Relaxed structures: C2/c ZnSiO3(100) on R-3m Ge4As2Te7(0001)

2 cells of ZnSiO3(100) on 7 of Ge4As2Te7(0001), with [01-1] along [41-50]; the film is strained by +4.2% and +3.7% in the plane and −3.0% along its normal. The learned potential PET-MAD placed the film on the substrate, for up to three pairs of terminations. DFT then relaxed up to 6 Å on each side of the interface, with the rest of the substrate held and the rest of the film rigid, and the same atoms of each slab alone.

The interface (14 As, 28 Ge, 96 O, 32 Si, 49 Te and 32 Zn atoms), relaxed in r2SCAN+rVV10:
251
Lattice="-2.0711 10.762 0 -8.2846 -7.1746 0 0 0 53.76" pbc="T T F"
Te -8.283 -7.174 7.173
Te -6.212 -3.586 7.173
Te -8.283 0.001 7.173
Te -4.141 0.001 7.173
Te -6.212 3.588 7.173
Te -2.07 3.588 7.173
Te -4.141 7.176 7.173
As -8.284 -4.783 8.71
As -6.213 -1.195 8.71
As -2.07 -1.195 8.71
As -8.284 2.392 8.71
As -4.141 2.392 8.71
As -6.213 5.979 8.71
As -2.07 5.979 8.71
Te -8.28 -2.39 10.545
Te -4.138 -2.39 10.545
Te -6.209 1.198 10.545
Te -2.067 1.198 10.545
Te -8.28 4.785 10.545
Te -4.138 4.785 10.545
Te -2.067 8.372 10.545
Ge -6.213 -3.587 12.21
Ge -8.285 0 12.21
Ge -4.142 0 12.21
Ge 0 0 12.21
Ge -6.213 3.587 12.21
Ge -2.071 3.587 12.21
Ge -4.142 7.175 12.21
Te -8.285 -4.783 14.006
Te -6.213 -1.196 14.006
Te -2.071 -1.196 14.006
Te -8.285 2.392 14.006
Te -4.142 2.392 14.006
Te -6.213 5.979 14.006
Te -2.071 5.979 14.006
Ge -8.285 -2.392 15.719
Ge -4.142 -2.392 15.719
Ge -6.213 1.196 15.719
Ge -2.071 1.196 15.719
Ge -8.285 4.783 15.719
Ge -4.142 4.783 15.719
Ge -2.071 8.37 15.719
Te -6.213 -3.587 17.479
Te -8.285 0 17.479
Te -4.142 0 17.479
Te 0 0 17.479
Te -6.213 3.587 17.479
Te -2.071 3.587 17.479
Te -4.142 7.175 17.479
Ge -8.285 -4.783 19.239
Ge -6.213 -1.196 19.239
Ge -2.071 -1.196 19.239
Ge -8.285 2.392 19.239
Ge -4.142 2.392 19.239
Ge -6.213 5.979 19.239
Ge -2.071 5.979 19.239
Te -8.285 -2.392 20.952
Te -4.142 -2.392 20.952
Te -6.213 1.196 20.952
Te -2.071 1.196 20.952
Te -8.285 4.783 20.952
Te -4.142 4.783 20.952
Te -2.071 8.37 20.952
Ge -6.213 -3.587 22.748
Ge -8.285 0 22.748
Ge -4.142 0 22.748
Ge 0 0 22.748
Ge -6.213 3.587 22.748
Ge -2.071 3.587 22.748
Ge -4.142 7.175 22.748
Te -8.291 -4.786 24.413
Te -6.191 -1.174 24.442
Te -2.06 -1.193 24.448
Te -8.284 2.405 24.45
Te -4.117 2.398 24.444
Te -6.191 5.975 24.425
Te -2.073 5.991 24.389
As -8.311 4.504 26.249
As -4.226 4.677 26.209
As -8.37 -2.431 26.347
As -4.294 -2.19 26.299
As -2.183 8.438 26.252
As -6.166 1.155 26.351
As -2.006 1.256 26.42
Te -8.278 -0.007 27.744
Te -4.16 7.185 27.685
Te -6.252 -3.506 27.784
Te -6.219 3.566 27.811
Te -4.147 0.095 27.913
Te -10.306 3.54 27.883
Te -2.021 3.575 27.915
Zn -6.657 -2.676 30.242
O -2.068 -0.1 30.203
Zn -3.72 6.352 30.233
Zn -7.398 -0.07 30.389
Zn -2.295 -1.848 30.483
O -8.385 -1.741 30.746
O -7.629 1.692 30.653
O -5.677 -1.017 30.792
O -3.302 4.691 30.758
O -5.404 7.335 30.808
O -2.637 7.914 30.788
O -8.416 -5.677 30.882
O -2.796 2.211 30.918
O -5.39 3.075 30.941
O -7.883 4.209 30.957
Si -1.682 1.072 31.251
O -6.369 -4.037 31.427
Si -6.962 2.926 31.405
Si -3.846 3.352 31.422
Si -6.925 -5.518 31.561
Si -8.608 -1.732 32.377
Si -5.55 -1.051 32.435
Si -2.438 7.817 32.411
Si -5.562 7.295 32.455
O -1.527 6.495 32.733
O -4.555 -2.292 32.846
O -1.746 0.72 32.84
O -7.13 -1.187 32.928
O -4.016 7.706 32.94
O -6.955 2.817 33.044
O -8.908 -3.15 33.086
O -4.87 0.261 33.084
O -10.005 1.908 33.1
O -3.838 3.348 33.063
O -5.857 5.851 33.103
O -7.076 -5.807 33.168
Zn -7.545 -4.056 34.116
Zn -0.282 0.046 34.053
Zn -3.198 0.108 34.081
Zn -8.382 1.85 34.118
Zn -5.479 1.937 34.12
Zn -4.471 4.962 34.117
Zn -2.18 3.192 34.177
Zn -7.398 4.842 34.168
O -5.913 -4.144 35.132
O -1.869 -0.845 35.128
O -7.034 0.95 35.145
O -2.833 4.843 35.145
O -3.811 1.655 35.216
O -0.742 2.292 35.21
O -8.992 3.405 35.232
O -5.884 4.07 35.218
O -3.624 -2.8 35.389
O -6.083 -1.528 35.391
O -8.802 -1.006 35.389
O -2.977 7.441 35.391
Si -5.209 -2.859 35.833
Si -7.292 -0.497 35.827
Si -2.102 6.109 35.833
Si -4.185 8.471 35.827
Si -3.792 1.676 36.856
Si -0.697 2.247 36.851
Si -8.97 3.47 36.856
Si -5.875 4.041 36.851
O -8.109 -6.261 37.29
O -2.282 2.188 37.293
O -5.002 2.707 37.29
O -7.46 3.982 37.293
O -8.226 -3.657 37.517
O -5.169 -2.892 37.47
O -7.246 -0.494 37.463
O -3.997 0.211 37.52
O -9.175 2.004 37.52
O -5.12 5.312 37.517
O -2.062 6.077 37.47
O -4.14 8.474 37.463
Zn -6.582 -3.851 38.544
Zn -8.802 -1.894 38.539
Zn -5.541 -0.817 38.54
Zn -2.584 -0.657 38.538
Zn -7.762 1.137 38.538
Zn -3.476 5.117 38.544
Zn -5.696 7.074 38.539
Zn -2.435 8.151 38.54
O -7.099 -2.219 39.617
O -3.998 -1.616 39.611
O -9.176 0.178 39.611
O -6.117 0.945 39.563
O -2.061 4.251 39.561
O -7.239 6.044 39.561
O -3.992 6.749 39.617
O -3.01 9.913 39.563
O -1.06 1.754 39.788
O -3.779 2.276 39.786
O -6.238 3.548 39.788
O -8.956 4.07 39.786
Si -0.185 0.423 40.23
Si -5.363 2.217 40.23
Si -2.269 2.785 40.224
Si -7.447 4.579 40.224
Si -3.959 -1.645 41.248
Si -9.136 0.148 41.248
Si -7.053 -2.216 41.253
Si -3.947 6.752 41.253
O -5.544 -1.705 41.69
O -8.263 -1.185 41.686
O -2.437 7.264 41.69
O -5.157 7.783 41.686
O -7.259 -3.682 41.917
O -3.203 -0.374 41.914
O -0.146 0.391 41.866
O -8.381 1.419 41.914
O -5.324 2.184 41.866
O -2.223 2.788 41.86
O -7.401 4.581 41.86
O -4.152 5.286 41.917
Zn -3.854 1.345 42.945
Zn -9.032 3.138 42.945
Zn -5.953 -4.617 42.988
Zn -1.592 -0.458 42.963
Zn -6.77 1.336 42.963
Zn -0.563 2.556 42.956
Zn -5.741 4.35 42.956
Zn -2.846 4.352 42.988
O -5.415 0.386 43.964
O -1.184 4.271 43.97
O -6.362 6.064 43.97
O -2.308 9.354 43.964
O -7.431 -5.408 44.075
O -7.123 -1.612 44.089
O -2.23 1.093 44.052
O -7.408 2.887 44.052
O -4.324 3.561 44.075
O -4.016 7.356 44.089
O -4.397 -2.091 44.2
O -9.575 -0.298 44.2
Si -8.713 -1.636 44.609
Si -5.618 -1.085 44.584
Si -5.606 7.332 44.609
Si -2.511 7.884 44.584
Si -7.463 -5.528 45.727
Si -2.273 1.152 45.709
Si -7.451 2.946 45.709
Si -4.356 3.44 45.727
O -3.493 2.133 46.095
O -8.671 3.926 46.095
O -8.53 -1.586 46.24
O -5.775 -1.108 46.231
O -0.754 1.571 46.155
O -5.932 3.365 46.155
O -5.423 7.382 46.24
O -2.669 7.86 46.231
O -2.741 -0.18 46.44
O -7.919 1.614 46.44
O -6.679 -4.387 46.51
O -3.573 4.582 46.51
Zn -6.937 -2.656 46.589
Zn -2.115 -1.804 46.573
Zn -7.293 -0.011 46.573
Zn -3.831 6.312 46.589

The strained slab of C2/c ZnSiO3(100) alone (96 O, 32 Si and 32 Zn atoms), relaxed in r2SCAN+rVV10:
160
Lattice="-2.0711 10.762 0 -8.2846 -7.1746 0 0 0 30.24" pbc="T T F"
Zn -7.03 -2.767 7.135
Zn -2.339 -1.864 7.114
Zn -7.247 -0.064 7.109
O -2.298 -0.119 7.073
O -3.709 4.54 7.059
Zn -3.606 6.278 7.111
O -6.244 -4.305 7.389
O -8.509 -1.636 7.418
O -5.741 -1.17 7.417
O -7.833 1.554 7.445
O -5.347 7.289 7.42
O -2.658 7.887 7.427
O -8.379 -5.894 7.506
O -2.612 2.325 7.553
O -5.386 2.637 7.587
O -7.78 4.05 7.57
Si -1.665 1.068 7.922
Si -3.893 3.235 7.94
Si -6.845 -5.649 8.009
Si -6.953 2.749 8.043
Si -8.666 -1.643 9.071
Si -5.561 -1.114 9.058
Si -5.559 7.28 9.053
Si -2.475 7.897 9.063
O -4.686 -2.44 9.445
O -1.614 6.538 9.43
O -7.157 -1.132 9.559
O -1.712 0.903 9.569
O -3.826 3.377 9.589
O -4.061 7.823 9.576
O -6.928 -5.652 9.658
O -8.878 -3.11 9.701
O -4.833 0.171 9.696
O -10.025 1.982 9.726
O -6.922 2.763 9.693
O -5.789 5.833 9.707
Zn -7.539 -4.069 10.736
Zn -3.171 0.099 10.693
Zn -0.285 0.12 10.708
Zn -8.384 1.881 10.737
Zn -5.475 1.886 10.729
Zn -2.175 3.114 10.69
Zn -7.339 4.871 10.724
Zn -4.434 4.907 10.726
O -2.795 4.817 11.741
O -5.907 -4.153 11.753
O -1.862 -0.841 11.755
O -7.04 0.948 11.759
O -3.815 1.651 11.814
O -0.725 2.281 11.813
O -9.001 3.443 11.826
O -5.878 4.076 11.824
O -3.622 -2.804 11.991
O -6.082 -1.532 11.993
O -8.8 -1.01 11.991
O -2.975 7.436 11.993
Si -5.207 -2.864 12.436
Si -7.29 -0.501 12.429
Si -2.1 6.105 12.436
Si -4.183 8.467 12.429
Si -3.79 1.672 13.459
Si -0.695 2.243 13.453
Si -8.968 3.466 13.459
Si -5.873 4.036 13.453
O -8.107 -6.266 13.892
O -2.281 2.183 13.896
O -5 2.703 13.892
O -7.458 3.977 13.896
O -8.225 -3.661 14.12
O -5.167 -2.896 14.072
O -7.245 -0.499 14.066
O -3.995 0.206 14.122
O -9.173 2 14.122
O -5.118 5.307 14.12
O -2.061 6.072 14.072
O -4.138 8.47 14.066
Zn -6.581 -3.855 15.147
Zn -8.801 -1.899 15.141
Zn -5.54 -0.821 15.143
Zn -2.582 -0.661 15.141
Zn -7.76 1.133 15.141
Zn -3.474 5.113 15.147
Zn -5.694 7.07 15.141
Zn -2.433 8.147 15.143
O -7.097 -2.223 16.219
O -3.996 -1.62 16.213
O -9.174 0.173 16.213
O -6.115 0.94 16.166
O -2.06 4.246 16.163
O -7.238 6.04 16.163
O -3.991 6.745 16.219
O -3.009 9.909 16.166
O -1.058 1.75 16.39
O -3.777 2.272 16.388
O -6.236 3.544 16.39
O -8.955 4.065 16.388
Si -0.184 0.419 16.832
Si -5.362 2.212 16.832
Si -2.267 2.781 16.826
Si -7.445 4.575 16.826
Si -3.957 -1.65 17.85
Si -9.135 0.144 17.85
Si -7.052 -2.22 17.855
Si -3.945 6.748 17.855
O -5.542 -1.709 18.292
O -8.262 -1.19 18.289
O -2.435 7.259 18.292
O -5.155 7.778 18.289
O -7.257 -3.686 18.519
O -3.201 -0.379 18.517
O -0.144 0.386 18.469
O -8.379 1.415 18.517
O -5.322 2.18 18.469
O -2.221 2.783 18.462
O -7.399 4.577 18.462
O -4.15 5.282 18.519
Zn -3.852 1.34 19.547
Zn -9.03 3.134 19.547
Zn -5.951 -4.621 19.59
Zn -1.59 -0.462 19.565
Zn -6.768 1.332 19.565
Zn -0.561 2.552 19.558
Zn -5.739 4.345 19.558
Zn -2.845 4.347 19.59
O -5.413 0.381 20.566
O -1.182 4.266 20.573
O -6.36 6.06 20.573
O -2.306 9.35 20.566
O -7.429 -5.412 20.678
O -7.121 -1.616 20.692
O -2.229 1.089 20.655
O -7.406 2.883 20.655
O -4.322 3.556 20.678
O -4.015 7.352 20.692
O -4.395 -2.096 20.803
O -9.573 -0.302 20.803
Si -8.711 -1.64 21.211
Si -5.616 -1.089 21.187
Si -5.604 7.328 21.211
Si -2.509 7.879 21.187
Si -7.461 -5.533 22.329
Si -2.271 1.148 22.311
Si -7.449 2.941 22.311
Si -4.354 3.435 22.329
O -3.491 2.128 22.698
O -8.669 3.922 22.698
O -8.528 -1.591 22.842
O -5.774 -1.113 22.834
O -0.753 1.567 22.757
O -5.931 3.36 22.757
O -5.421 7.378 22.842
O -2.667 7.856 22.834
O -2.74 -0.184 23.043
O -7.918 1.61 23.043
O -6.678 -4.391 23.113
O -3.571 4.577 23.113
Zn -6.936 -2.66 23.191
Zn -2.113 -1.809 23.176
Zn -7.291 -0.015 23.176
Zn -3.829 6.308 23.191
